Relaxed structures from a DFT study of N on O's site in amorphous In-Ga-Zn oxide (In:Ga:Zn = 10:1:1)

They can include metastable forms and reference structures, such as a clean host or a free molecule. Learned potentials proposed many of the starting structures, and made any amorphous part.

A periodic cell (Ga6In60NO104Zn6, charge -1), relaxed in HSE06:
177
Lattice="13.2396 0 0 0 13.2396 0 0 0 13.2396" pbc="T T T"
O 12.793 6.113 0.003
O 9.747 10.286 0.047
O 0.842 3.267 0.438
In 6.187 9.69 0.419
Zn 9.077 12.123 0.385
In 8.425 3.617 0.467
O 9.361 1.715 0.605
In 0.862 7.913 0.571
In 2.116 11.346 0.627
O 7.011 11.716 0.614
O 11.452 12.58 0.644
O 7.992 5.779 0.714
O 5.917 1.049 0.835
O 2.517 6.669 1.021
O 3.397 2.857 1.104
In 6.051 6.146 1.085
O 1.618 0.327 1.191
In 11.084 5.564 1.246
In 9.383 8.488 1.318
O 3.917 12.105 1.267
O 6.468 3.742 1.452
O 2.261 9.371 1.527
O 0.234 11.053 1.548
O 7.414 8.639 1.721
O 11.99 1.724 1.784
In 3.34 4.885 1.796
In 12.972 13.075 2.075
In 7.055 0.015 2.251
In 0.134 3.279 2.34
O 9.544 4.017 2.275
O 5.054 9.88 2.269
O 9.055 12.619 2.379
In 3.022 1.396 2.498
In 3.756 8.096 2.51
In 9.883 1.872 2.6
O 10.173 6.893 2.648
O 13.225 7.857 2.562
O 10.541 9.686 2.566
N 4.779 6.154 2.752
O 12.168 4.798 2.971
Ga 4.328 11.527 2.991
Ga 6.45 3.045 3.159
O 1.756 4.758 3.189
In 0.971 9.75 3.215
O 7.769 1.745 3.288
Zn 6.566 9.026 3.442
In 8.763 5.512 3.494
O 1.343 2.121 3.605
O 4.834 2.306 3.616
In 9.43 11.013 3.605
In 11.471 8.246 3.777
O 5.868 12.386 3.786
O 3.418 13.181 3.811
O 2.83 10.742 3.948
In 0.871 6.514 3.988
O 2.236 8.1 4.146
O 0.202 12.807 4.083
O 7.65 7.106 4.181
O 10.795 1.481 4.37
O 7.006 4.372 4.376
O 4.992 8.329 4.407
O 7.819 10.07 4.521
O 12.739 9.816 4.647
In 5.652 6.298 4.719
In 5.085 0.805 5.009
In 1.813 3.651 5.05
O 12.255 6.718 5.054
In 12.773 1.218 5.175
In 11.637 4.729 5.177
In 2.043 12.368 5.19
O 9.602 4.77 5.3
O 10.316 11.722 5.312
O 12.991 3.25 5.527
O 10.326 8.684 5.529
In 3.473 9.31 5.457
In 9.746 0.423 5.76
O 1.413 5.561 5.842
In 8.347 8.08 5.902
O 4.393 5.151 6.027
O 7.749 13.129 5.95
In 7.991 3.641 6.126
In 7.049 11.234 6.106
O 2.972 2.615 6.328
In 11.456 10.322 6.298
O 6.182 2.244 6.447
O 5.159 10.386 6.363
O 3.826 13.222 6.427
O 0.932 0.3 6.613
O 6.466 7.143 6.58
O 2.418 10.8 6.655
Zn 11.54 7.418 6.845
O 11.555 0.629 6.924
O 9.086 2.076 6.976
In 2.926 6.221 7.016
In 4.674 3.469 7.239
O 3.63 8.09 7.195
O 7.701 9.623 7.255
O 11.58 5.478 7.482
O 12.629 9.003 7.476
O 9.531 7.395 7.69
In 5.615 8.767 7.731
In 7.326 0.887 7.817
In 2.51 1.111 7.82
Zn 1.21 9.93 7.839
In 4.213 11.657 7.786
O 7.818 4.693 7.95
O 6.346 12.267 8.147
Ga 12.897 13.166 8.084
Zn 6.519 6.115 8.217
O 10.519 10.663 8.355
In 10.613 1.925 8.552
In 9.687 5.485 8.555
In 13.122 4.8 8.661
O 0.103 11.419 8.677
O 12.646 2.814 8.772
O 1.874 5.577 8.777
In 8.958 9.107 8.842
O 3.583 2.577 8.889
O 5.058 4.872 8.868
O 8.931 0.532 9.243
O 6.892 7.9 9.188
O 4.84 10.161 9.246
O 3.567 13.014 9.192
O 0.974 0.669 9.27
O 6.518 1.983 9.421
O 11.664 0.354 9.538
O 1.987 9.305 9.47
In 12.114 9.632 9.506
O 9.912 3.591 9.564
O 12.936 7.723 9.999
In 10.184 12.142 9.999
In 6.373 11.322 10.094
In 6.53 3.91 10.227
In 3.18 4.218 10.169
In 1.736 7.385 10.209
O 8.359 10.756 10.199
In 4.615 1.214 10.267
Ga 13.196 1.909 10.373
O 10.351 8.769 10.438
O 10.095 6.015 10.563
In 0.655 12.184 10.65
O 12.516 5.051 10.664
O 4.082 7.54 10.676
O 1.488 3.002 11
O 7.043 5.713 11.016
In 3.414 9.74 10.954
In 7.994 1.088 11.085
Ga 10.857 4.178 11.072
In 6.062 7.567 11.068
O 11.994 11.165 11.064
O 6.232 13.14 11.124
O 4.752 3.227 11.22
O 11.723 2.539 11.493
O 2.31 5.653 11.459
In 11.681 7.281 11.575
Zn 9.067 9.611 11.658
O 2.121 11.272 11.802
O 0.238 0.625 11.855
O 7.448 2.891 11.937
O 5.183 10.602 11.945
O 9.523 13.094 11.867
In 8.709 6.37 12.087
O 2.213 8.257 12.142
O 7.668 8.362 12.121
O 3.759 0.87 12.172
In 0.616 4.627 12.204
Ga 3.511 6.832 12.567
In 1.889 1.644 12.755
O 10.164 4.511 12.784
O 12.593 8.855 12.777
In 11.192 1.142 12.898
In 5.207 12.663 12.953
In 5.194 2.854 13.226
O 4.517 5.192 13.174
O 10.271 7.258 13.163
O 5.148 7.799 13.188
In 11.849 10.67 13.208
